Relaxed structures from a DFT study of these cases:
- an O vacancy with 2 Al in place of 2 Hf beside it near the interface of amorphous HfO2 on amorphous InGa3Zn2O8
- an O vacancy near the interface of amorphous HfO2 on amorphous InGa3Zn2O8

They can include metastable forms and reference structures, such as a clean host or a free molecule. Learned potentials proposed many of the starting structures, and made any amorphous part.

A periodic cell (Al2Ga30Hf38In10O159Zn20), relaxed in r2SCAN:
259
Lattice="11 0 0 0 11 0 0 0 25.96" pbc="T T T"
Ga 0.915 4.821 0.171
O 0.651 1.302 0.351
Ga 1.838 9.329 0.541
O 4.311 10.973 0.645
O 4.542 5.725 0.739
O 0.602 7.988 0.783
O 10.295 5.812 0.938
O 3.487 8.444 0.897
Zn 4.776 1.875 0.974
In 9.735 2.433 1.066
O 7.699 9.94 1.327
Zn 7.286 0.839 1.71
O 1.851 5.473 1.68
O 7.205 5.854 1.696
Zn 7.095 7.952 1.788
In 9.785 9.808 1.829
O 1.033 10.332 1.927
Ga 1.399 1.274 2.108
O 6.22 2.621 2.135
Zn 5.708 4.575 2.058
Ga 4.511 9.768 2.086
O 3.159 2.006 2.171
Ga 0.519 6.746 2.259
O 9.057 7.769 2.344
O 0.585 3.007 2.372
In 3.476 6.759 2.442
O 9.337 0.86 2.463
Ga 8.908 5.601 2.534
O 8.906 3.711 2.557
Zn 2.642 3.82 2.698
O 5.233 8.072 2.863
O 5.767 0.059 2.987
O 1.711 7.841 3.151
O 4.24 4.905 3.384
O 3.342 10.15 3.47
Zn 7.538 2.88 3.621
O 10.598 5.776 3.557
Zn 4.034 0.998 3.707
Ga 1.501 9.653 3.728
Ga 0.158 4.043 3.873
O 10.284 9.646 3.993
O 1.166 0.749 4.056
O 8.171 6.049 4.295
In 10.07 0.801 4.498
In 9.037 7.959 4.499
Ga 6.731 10.668 4.486
O 1.894 4.231 4.564
Ga 5.42 7.906 4.72
O 7.081 8.901 4.706
O 8.005 0.991 4.948
O 3.441 6.9 4.899
O 10.237 2.964 5.046
O 6.596 3.568 5.107
Ga 3.443 5.054 5.158
O 3.672 1.962 5.274
Ga 7.184 5.212 5.554
O 1.584 9.325 5.591
O 5.875 6.47 5.733
O 5.849 0.262 5.99
In 1.86 1.302 6.013
Ga 2.713 8.029 6.135
Zn 5.048 2.908 6.163
O 4.523 8.725 6.342
O 9.681 7.93 6.482
O 10.781 0.358 6.557
Zn 10.973 9.349 6.675
Ga 7.443 1.142 6.782
Ga 10.399 3.419 6.818
O 4.055 4.537 6.839
Ga 4.676 10.422 7.105
O 1.018 2.689 7.34
O 7.865 5.23 7.295
O 10.46 5.171 7.314
O 2.968 0.069 7.413
Zn 5.591 7.268 7.424
O 6.274 2.344 7.592
O 9.05 2.336 7.597
Ga 9.043 6.651 7.648
O 1.944 7.482 7.715
O 8.275 10.792 7.821
Ga 9.915 0.631 8.247
Zn 0.833 5.939 8.293
O 7.323 7.691 8.276
O 5.705 10.435 8.616
In 7.638 3.642 8.696
O 0.281 9.913 8.685
Ga 4.172 4.718 8.758
O 4.457 6.7 8.888
Ga 7.363 9.474 8.887
Ga 2.107 10.419 8.919
Zn 1.701 2.731 9.062
Zn 5.444 1.533 9.185
O 3.702 2.95 9.197
O 10.09 6.947 9.249
Ga 2.742 7.45 9.463
O 5.942 4.668 9.593
O 2.263 5.546 9.622
O 3.359 9.23 9.571
O 1.871 0.842 10.027
Ga 10.598 8.765 10.045
O 9.904 1.071 10.09
O 7.127 2.082 10.116
In 6.267 6.693 10.189
O 8.826 9.419 10.179
O 8.727 4.251 10.466
O 6.317 8.89 10.53
O 1.207 7.912 10.6
Ga 9.444 5.944 10.745
Ga 4.75 9.925 10.693
O 4.768 0.744 10.777
O 1.034 3.283 10.769
Ga 8.291 1.001 11.028
In 3.293 2.081 11.211
Zn 0.467 0.462 11.266
O 8.055 6.954 11.255
Ga 1.711 4.981 11.418
Zn 7.118 3.526 11.586
O 10.772 5.337 11.837
Ga 7.824 8.9 11.757
O 3.292 4.049 11.874
O 5.064 6.635 11.881
O 10.928 9.626 11.899
In 10.285 3.158 11.982
O 7.608 10.81 12.249
O 4.333 9.409 12.389
O 8.406 2.245 12.499
Ga 4.653 5.031 12.548
Ga 0.96 8.032 12.534
O 2.056 6.406 12.696
O 0.001 1.328 12.941
O 2.764 1.143 12.974
O 5.935 3.816 13.012
Zn 5.521 8.087 13.166
O 7.437 8.303 13.441
O 0.716 3.88 13.536
O 10.519 7.321 13.477
Zn 10.235 10.437 13.512
Zn 3.261 10.335 13.594
Al 0.044 5.585 13.832
O 1.994 8.689 14.04
Hf 7.347 0.969 14.094
Hf 1.596 2.235 14.164
O 4.11 5.297 14.33
Zn 8.72 7.128 14.342
O 9.428 5.186 14.544
Hf 2.977 6.93 14.599
O 8.769 10.836 14.767
O 5.62 1.862 14.915
O 4.773 7.92 14.939
Hf 5.184 3.813 15.185
O 1.24 5.931 15.175
O 0.22 10.541 15.155
O 6.154 10.467 15.203
O 8.505 2.352 15.251
O 3.033 3.005 15.443
O 3.031 10.752 15.471
Al 8.486 4.138 15.606
O 6.859 4.894 15.57
O 0.672 1.915 15.892
Hf 9.909 0.927 16.094
O 8.002 7.676 16.126
Hf 1.46 9.416 16.141
Hf 4.735 0.49 16.288
Hf 6.211 8.665 16.26
O 2.627 7.563 16.585
O 10.913 7.951 16.738
O 0.23 4.157 17.022
Hf 1.946 2.998 17.23
O 5.213 3.901 17.172
Hf 0.913 6.194 17.153
O 8.553 4.386 17.372
O 5.482 7.15 17.531
O 4.79 9.707 17.466
O 9.978 10.399 17.517
O 6.082 1.123 17.684
Hf 6.817 5.559 17.743
Hf 9.105 8.424 17.741
O 3.538 1.693 17.826
O 9.535 1.868 17.864
O 7.375 9.548 17.912
O 2.102 9.994 17.913
O 2.376 4.869 18.054
Hf 3.696 8.064 18.377
O 1.071 1.727 18.643
Hf 10.072 3.704 18.671
O 8.197 6.794 18.689
Hf 5.311 2.744 18.837
O 10.79 5.78 18.858
O 1.71 7.472 18.993
Hf 10.186 0.468 19.224
Hf 2.71 0.423 19.322
Hf 6.59 10.944 19.292
O 6.123 4.693 19.407
O 10.135 8.365 19.539
O 3.917 6.485 19.701
O 7.014 2.046 19.825
O 4.705 0.89 19.986
Hf 1.848 5.599 19.964
O 3.468 9.403 20
O 8.826 4.486 20.052
O 8.486 10.765 20.122
O 0.769 3.901 20.241
O 0.822 10.715 20.191
O 4.192 3.4 20.416
Hf 9.472 6.418 20.378
O 9.864 2.101 20.473
Hf 0.918 8.711 20.504
O 6.244 9.718 20.955
O 2.408 1.558 21.119
Hf 4.824 5.276 21.129
Hf 7.763 3.214 21.269
O 0.439 6.731 21.274
O 8.14 7.635 21.339
Hf 0.606 2.32 21.471
O 2.727 5.551 21.761
Hf 4.441 8.992 21.826
Hf 8.195 9.576 21.827
O 10.338 9.417 21.949
Hf 4.262 1.962 21.988
O 6.7 4.843 21.953
O 5.376 7.131 22.017
O 2.344 8.399 22.066
O 9.165 5.544 22.355
O 6.285 2.103 22.475
O 4.266 10.907 22.496
O 4.304 3.926 22.882
Hf 7.29 6.607 22.91
O 8.742 2.76 22.986
O 0.511 3.459 23.1
Hf 1.692 6.745 23.063
O 0.473 0.912 23.198
O 7.297 8.646 23.507
O 8.738 10.724 23.499
Hf 10.733 10.137 23.75
Hf 9.679 4.364 23.886
O 3.209 1.671 23.998
O 0.394 8.18 23.962
O 4.317 8.875 23.996
Hf 7.134 2.16 24.386
O 3.156 6.328 24.396
O 0.369 5.763 24.495
O 5.85 5.917 24.469
Hf 3.962 10.817 24.53
Hf 1.302 2.152 24.632
O 8.585 6.426 24.648
O 6.102 0.261 24.656
Hf 4.186 4.444 24.753
O 1.946 10.262 24.936
O 8.074 3.86 25.108
Hf 7.539 9.93 25.146
Hf 4.685 7.419 25.347
O 5.45 2.964 25.388
Hf 10.242 7.325 25.375
O 10.722 3.471 25.517
O 2.375 3.791 25.454
O 9.645 9.369 25.523
Zn 7.259 5.443 25.803
O 8.222 1.221 25.881
O 6.346 8.342 25.95

A periodic cell (Al2Ga30Hf38In10O159Zn20, charge +4), relaxed in r2SCAN:
259
Lattice="11 0 0 0 11 0 0 0 25.96" pbc="T T T"
O 6.372 8.328 0.001
Ga 0.907 4.825 0.196
O 0.64 1.311 0.37
Ga 1.842 9.34 0.552
O 4.552 5.716 0.709
O 4.315 10.982 0.653
O 0.535 8.058 0.838
O 3.488 8.442 0.882
Zn 4.769 1.888 0.982
O 10.303 5.83 0.952
In 9.745 2.43 1.096
O 7.674 9.934 1.331
Zn 7.271 0.825 1.728
O 1.871 5.495 1.679
O 7.217 5.864 1.689
Zn 7.112 7.946 1.775
In 9.83 9.787 1.823
O 1.078 10.361 1.939
Ga 1.417 1.291 2.125
O 6.242 2.614 2.141
Zn 5.73 4.576 2.062
Ga 4.523 9.772 2.085
O 3.174 2.027 2.183
Ga 0.553 6.758 2.274
O 9 7.787 2.346
O 0.593 3.027 2.386
In 3.506 6.767 2.441
O 9.326 0.826 2.459
Ga 8.925 5.6 2.542
O 8.889 3.71 2.559
Zn 2.662 3.842 2.705
O 5.262 8.083 2.843
O 5.803 0.075 2.985
O 1.751 7.862 3.142
O 4.274 4.913 3.376
O 3.384 10.161 3.488
O 10.614 5.794 3.561
Zn 4.053 1.011 3.713
Zn 7.562 2.851 3.661
Ga 1.532 9.669 3.736
Ga 0.194 4.064 3.904
O 10.309 9.626 3.977
O 1.179 0.755 4.062
O 8.188 6.047 4.294
In 10.085 0.788 4.499
In 9.04 7.963 4.519
Ga 6.746 10.671 4.504
O 1.935 4.26 4.567
Ga 5.434 7.908 4.711
O 7.089 8.905 4.716
O 8.018 1.01 4.935
O 3.469 6.921 4.881
O 10.259 2.966 5.043
O 6.62 3.551 5.145
Ga 3.491 5.078 5.166
O 3.68 1.962 5.284
Ga 7.201 5.211 5.555
O 1.616 9.347 5.598
O 5.875 6.453 5.712
O 5.87 0.283 6.004
In 1.869 1.274 6.024
Ga 2.745 8.045 6.13
Zn 5.053 2.905 6.174
O 4.555 8.729 6.349
O 9.701 7.931 6.495
O 10.787 0.347 6.554
Zn 0.002 9.34 6.679
Ga 7.47 1.172 6.776
Ga 10.415 3.411 6.818
O 4.073 4.533 6.853
Ga 4.705 10.422 7.11
O 7.875 5.244 7.297
O 10.481 5.161 7.319
O 3.004 0.076 7.428
O 1.026 2.665 7.352
Zn 5.629 7.261 7.405
O 6.27 2.346 7.618
O 9.045 2.337 7.582
Ga 9.083 6.637 7.649
O 1.983 7.474 7.708
O 8.278 10.805 7.814
Ga 9.924 0.633 8.234
Zn 0.89 5.918 8.25
O 7.337 7.692 8.288
In 7.655 3.659 8.687
O 0.328 9.905 8.687
O 5.712 10.448 8.654
Ga 4.204 4.718 8.766
O 4.503 6.703 8.883
Ga 7.4 9.477 8.874
Ga 2.145 10.414 8.922
Zn 1.747 2.7 9.053
Zn 5.475 1.537 9.195
O 3.759 2.923 9.217
O 10.121 6.924 9.262
Ga 2.793 7.443 9.442
O 5.965 4.666 9.636
O 2.326 5.522 9.601
O 3.39 9.228 9.601
O 1.926 0.835 10.047
Ga 10.637 8.725 10.007
O 9.931 1.084 10.076
O 7.139 2.076 10.127
O 8.87 9.412 10.137
In 6.294 6.709 10.181
O 8.748 4.23 10.445
O 1.258 7.873 10.589
O 6.369 8.904 10.563
Ga 9.456 5.917 10.742
Ga 4.802 9.927 10.663
O 4.842 0.752 10.802
O 1.083 3.289 10.758
Ga 8.328 1.005 11.027
Zn 0.477 0.402 11.212
In 3.335 2.076 11.221
O 8.082 6.951 11.264
Ga 1.757 4.966 11.375
Zn 7.135 3.551 11.567
Ga 7.924 8.904 11.73
O 3.325 4.042 11.913
O 10.731 5.293 11.892
O 5.046 6.701 11.872
O 10.918 9.574 11.869
In 10.341 3.122 11.971
O 7.763 10.796 12.289
O 4.424 9.469 12.419
O 8.432 2.263 12.502
Ga 1.007 8.041 12.491
Ga 4.667 5.08 12.557
O 1.938 6.305 12.749
O 0.078 1.299 12.889
O 2.888 1.08 12.987
O 5.99 3.903 13.006
Zn 5.623 8.111 13.128
O 7.541 8.298 13.436
O 10.602 7.305 13.537
Zn 10.233 10.471 13.465
O 0.73 3.822 13.579
Zn 3.284 10.292 13.654
Al 0.31 5.601 13.78
O 2.081 8.678 13.93
Hf 7.439 1.025 14.118
Hf 1.694 2.193 14.142
O 4.201 5.375 14.354
Zn 8.917 7.302 14.485
Hf 3.075 7.026 14.684
O 8.804 10.84 14.841
O 5.737 1.935 14.921
O 4.902 7.987 14.905
O 9.867 5.343 15.127
O 0.268 10.489 15.06
Hf 5.308 3.888 15.161
O 1.473 5.858 15.201
O 6.159 10.53 15.177
O 8.671 2.386 15.252
O 3.123 2.938 15.434
O 7.04 4.893 15.547
O 3.028 10.731 15.5
Al 8.659 4.126 15.758
O 0.806 1.792 15.857
Hf 10.006 0.905 16.105
O 8.003 7.676 16.158
Hf 4.747 0.58 16.263
Hf 6.26 8.77 16.276
Hf 1.312 9.393 16.307
O 2.708 7.813 16.53
O 10.838 7.82 16.677
Hf 0.332 5.794 16.808
O 0.002 3.793 17.023
Hf 1.951 2.919 17.204
O 5.284 4.018 17.163
O 8.517 4.339 17.517
O 5.502 7.25 17.532
O 4.877 9.822 17.488
O 10.343 10.297 17.477
O 6.106 1.201 17.663
Hf 6.829 5.627 17.701
O 2.098 4.882 17.832
Hf 9.145 8.438 17.772
O 9.482 1.688 17.916
O 3.575 1.754 17.854
O 7.503 9.665 17.86
O 2.212 10.024 17.95
Hf 3.682 8.19 18.323
O 1.097 1.667 18.634
O 8.223 6.821 18.69
Hf 5.35 2.798 18.817
Hf 10.019 3.532 18.805
O 10.761 5.743 18.818
O 1.776 7.617 19.125
Hf 6.62 0.007 19.277
Hf 10.253 0.353 19.256
Hf 2.772 0.445 19.367
O 6.103 4.811 19.402
O 3.858 6.387 19.52
O 10.151 8.404 19.558
O 7.036 2.1 19.841
Hf 1.762 5.631 19.759
O 4.753 0.933 19.991
O 3.578 9.444 20.023
O 8.806 4.469 20.118
O 8.511 10.762 20.12
O 0.743 3.886 20.207
O 0.912 10.708 20.249
O 4.235 3.414 20.399
Hf 9.474 6.41 20.392
O 9.923 2.038 20.464
Hf 0.922 8.721 20.614
O 6.28 9.773 20.951
O 2.43 1.608 21.126
Hf 4.775 5.304 21.112
O 0.4 6.714 21.271
O 8.159 7.644 21.343
Hf 7.722 3.235 21.353
Hf 0.625 2.328 21.502
O 2.714 5.607 21.604
Hf 4.492 9.046 21.831
Hf 8.2 9.594 21.829
O 5.363 7.155 21.946
Hf 4.263 1.997 21.998
O 6.646 4.852 21.953
O 10.336 9.445 21.978
O 2.37 8.385 22.095
O 9.123 5.53 22.364
O 6.269 2.146 22.525
O 4.277 10.953 22.509
O 4.241 3.983 22.863
Hf 7.272 6.612 22.899
O 8.748 2.755 23.02
Hf 1.679 6.72 23.038
O 0.518 3.488 23.113
O 0.471 0.93 23.212
O 7.26 8.655 23.496
O 8.725 10.735 23.512
Hf 10.743 10.15 23.784
Hf 9.676 4.371 23.916
O 3.209 1.704 24.013
O 0.41 8.18 23.966
O 4.34 8.905 24.005
Hf 7.124 2.162 24.425
O 5.851 5.942 24.445
O 3.165 6.332 24.356
O 0.369 5.768 24.508
Hf 3.953 10.842 24.541
Hf 1.3 2.166 24.649
O 8.586 6.437 24.642
O 6.1 0.273 24.67
Hf 4.168 4.454 24.774
O 1.931 10.28 24.944
O 8.072 3.861 25.142
Hf 7.533 9.93 25.119
Hf 4.672 7.432 25.328
O 5.444 2.977 25.394
Hf 10.246 7.327 25.378
O 10.716 3.474 25.536
O 2.368 3.807 25.473
O 9.628 9.378 25.524
Zn 7.244 5.461 25.79
O 8.198 1.204 25.935

A periodic cell (Al2Ga30Hf38In10O159Zn20), relaxed in HSE06:
259
Lattice="11 0 0 0 11 0 0 0 25.96" pbc="T T T"
O 6.282 8.386 -0.002
Ga 0.857 4.851 0.154
O 0.626 1.352 0.404
O 4.259 0.001 0.637
Ga 1.786 9.373 0.565
O 4.49 5.763 0.72
O 0.544 8.039 0.788
O 10.261 5.857 0.922
O 3.434 8.48 0.895
Zn 4.717 1.903 0.979
In 9.739 2.446 1.12
O 7.719 9.967 1.292
O 1.816 5.494 1.649
Zn 7.271 0.866 1.696
O 7.181 5.891 1.699
Zn 7.063 7.99 1.795
In 9.758 9.848 1.89
Zn 5.658 4.632 2.032
O 0.98 10.36 1.956
O 6.175 2.666 2.1
Ga 4.454 9.793 2.085
Ga 1.374 1.291 2.171
O 3.122 2.031 2.189
Ga 0.51 6.775 2.244
O 0.545 3.014 2.436
O 9.024 7.811 2.372
O 9.273 0.906 2.54
O 8.893 3.77 2.532
Ga 8.898 5.659 2.544
In 3.44 6.768 2.457
Zn 2.603 3.847 2.713
O 5.76 0.07 2.942
O 5.168 8.09 2.863
O 1.711 7.864 3.131
O 4.214 4.922 3.365
Zn 7.463 3.04 3.538
O 10.604 5.8 3.531
O 3.294 10.21 3.458
Zn 4.04 1.03 3.726
Ga 1.469 9.66 3.771
Ga 0.147 4.083 3.925
O 10.277 9.683 4.019
O 1.13 0.771 4.101
O 8.213 6.067 4.319
Ga 6.714 10.643 4.437
In 9.013 7.998 4.524
In 10.036 0.869 4.592
O 1.896 4.268 4.572
Ga 5.374 7.861 4.716
O 7.03 8.875 4.665
O 3.449 6.86 4.912
O 8.015 0.784 5.137
O 6.644 3.618 5.1
O 10.271 3.051 5.167
Ga 3.474 5.008 5.189
O 3.699 2.063 5.253
Ga 7.271 5.229 5.618
O 1.563 9.239 5.612
O 5.924 6.458 5.726
O 5.687 0.226 5.867
In 1.903 1.377 6
Zn 5.162 2.885 6.182
Ga 2.683 7.938 6.176
O 4.507 8.673 6.34
O 9.661 8.019 6.477
O 10.858 0.465 6.607
Zn 10.948 9.44 6.685
Ga 7.219 0.784 6.896
Ga 10.594 3.602 6.918
O 4.142 4.49 6.853
Ga 4.631 10.353 7.091
O 1.23 2.817 7.333
O 7.98 5.265 7.346
O 2.958 0.052 7.369
O 10.618 5.359 7.382
Zn 5.757 7.344 7.385
O 6.447 2.305 7.584
Ga 9.174 6.71 7.682
O 2.032 7.375 7.781
O 9.42 2.586 7.935
O 8.439 10.83 7.925
Ga 9.992 0.81 8.289
O 7.423 7.757 8.307
O 5.947 10.57 8.369
O 0.311 9.955 8.697
In 7.78 3.624 8.755
Ga 4.307 4.705 8.764
Zn 0.79 5.977 8.763
O 4.689 6.714 8.832
Ga 2.161 10.286 8.863
Zn 1.955 2.616 9.018
Ga 7.453 9.496 8.967
Zn 5.573 1.562 9.242
O 3.929 2.874 9.277
O 10.045 7.199 9.32
Ga 2.979 7.383 9.408
O 3.58 9.21 9.389
O 6.089 4.627 9.581
O 2.73 5.441 9.709
O 2.069 0.659 10.031
Ga 10.615 8.852 10.053
O 10.01 1.121 10.22
O 7.284 2.023 10.163
In 6.389 6.65 10.164
O 8.809 9.621 10.335
O 0.24 5.216 10.541
O 1.418 7.981 10.461
O 6.318 8.904 10.539
O 4.925 0.648 10.821
O 1.376 2.98 10.818
O 8.814 4.314 10.795
Ga 4.728 9.855 10.757
Ga 9.681 6.087 10.996
Ga 8.326 0.788 11.086
In 3.41 1.95 11.223
O 8.121 7.011 11.228
Zn 0.65 0.381 11.254
Ga 1.868 4.849 11.374
In 10.356 3.004 11.539
Zn 7.257 3.449 11.71
O 5.106 6.532 11.807
Ga 7.776 8.825 11.865
O 0.025 9.531 11.898
O 3.263 3.812 12.238
Ga 1.127 7.867 12.323
O 4.138 9.262 12.356
O 7.584 10.689 12.394
O 8.439 2.063 12.556
Ga 4.636 4.986 12.556
O 2.263 6.338 12.615
O 10.556 6.782 12.662
O 0.12 1.358 12.848
O 2.802 1.083 13.017
O 6.02 3.89 13.051
O 0.497 4.044 13.125
Zn 5.394 7.995 13.134
O 7.292 8.078 13.497
Zn 10.398 10.528 13.481
Zn 3.186 10.259 13.622
Hf 1.685 2.481 13.862
Al 10.938 5.543 13.885
O 1.845 8.553 14.011
Hf 7.465 0.994 14.126
O 4.163 5.316 14.354
Zn 7.916 6.556 14.552
Hf 2.961 6.882 14.588
O 9.416 5.248 14.712
O 8.896 10.855 14.777
O 5.743 1.908 14.935
O 4.68 7.946 14.949
O 1.169 5.875 15.109
Hf 5.34 3.896 15.161
O 6.173 10.472 15.233
O 0.333 10.56 15.16
O 8.72 2.372 15.308
O 3.057 3.034 15.325
O 3.118 10.569 15.511
O 0.707 2.056 15.568
O 6.806 5.2 15.576
Al 9.168 3.994 15.943
Hf 10.045 0.919 16.075
Hf 1.476 9.353 16.128
Hf 4.761 0.541 16.236
O 7.866 7.65 16.226
Hf 6.129 8.7 16.309
O 2.547 7.475 16.573
O 10.842 7.908 16.683
O 10.878 4.115 16.826
Hf 1.904 2.928 17.041
Hf 0.792 6.175 17.11
O 5.29 3.938 17.151
O 8.431 4.322 17.504
O 10.003 10.352 17.48
O 5.392 7.198 17.586
O 4.804 9.784 17.567
O 6.058 1.163 17.664
O 3.507 1.738 17.724
Hf 6.777 5.582 17.719
Hf 9.051 8.422 17.725
O 9.547 1.837 17.856
O 2.154 4.764 17.933
O 7.361 9.568 17.902
O 2.12 9.882 17.911
O 1.063 1.631 18.409
Hf 3.62 8.056 18.377
O 8.179 6.783 18.709
Hf 5.278 2.766 18.817
Hf 10.041 3.64 18.799
O 10.743 5.694 18.844
O 1.626 7.423 18.955
Hf 2.664 0.42 19.237
Hf 10.117 0.397 19.197
Hf 6.489 10.925 19.244
O 6.091 4.682 19.433
O 10.101 8.348 19.516
O 3.786 6.381 19.623
O 6.928 2.035 19.843
O 4.616 0.889 19.919
Hf 1.774 5.558 19.925
O 3.396 9.358 20.012
O 8.825 4.451 20.146
O 0.796 10.699 20.118
O 8.409 10.751 20.083
O 0.741 3.82 20.215
O 9.901 2.045 20.416
O 4.14 3.397 20.399
Hf 9.413 6.434 20.384
Hf 0.89 8.699 20.479
O 6.175 9.742 20.942
O 2.341 1.543 21.056
Hf 4.736 5.284 21.117
O 0.391 6.712 21.236
Hf 7.592 3.26 21.282
O 8.083 7.657 21.329
Hf 0.557 2.269 21.51
O 2.644 5.545 21.73
Hf 4.386 9.02 21.833
Hf 8.126 9.596 21.802
O 10.293 9.438 21.908
Hf 4.178 1.975 21.974
O 6.603 4.887 21.974
O 5.287 7.153 21.962
O 2.279 8.398 22.057
O 9.086 5.61 22.388
O 6.19 2.139 22.495
O 4.218 10.939 22.496
O 8.668 2.788 22.928
O 4.218 3.943 22.865
Hf 7.22 6.648 22.916
Hf 1.635 6.746 23.045
O 0.446 3.452 23.104
O 0.423 0.918 23.218
O 7.192 8.686 23.471
O 8.689 10.72 23.473
Hf 10.68 10.127 23.727
Hf 9.629 4.367 23.855
O 0.352 8.188 23.939
O 3.133 1.687 23.976
O 4.252 8.909 23.992
Hf 7.072 2.201 24.398
O 3.103 6.357 24.377
O 0.303 5.775 24.473
O 5.784 5.968 24.459
Hf 3.911 10.846 24.536
O 6.076 0.291 24.675
Hf 1.246 2.169 24.663
Hf 4.13 4.483 24.733
O 8.507 6.545 24.66
O 7.988 3.941 25.017
O 1.9 10.3 24.956
Hf 7.503 9.934 25.126
O 5.38 2.996 25.374
O 2.315 3.819 25.426
Hf 10.202 7.355 25.37
Hf 4.621 7.459 25.357
O 10.654 3.494 25.524
O 9.608 9.39 25.479
Zn 7.227 5.515 25.795
O 8.198 1.321 25.894
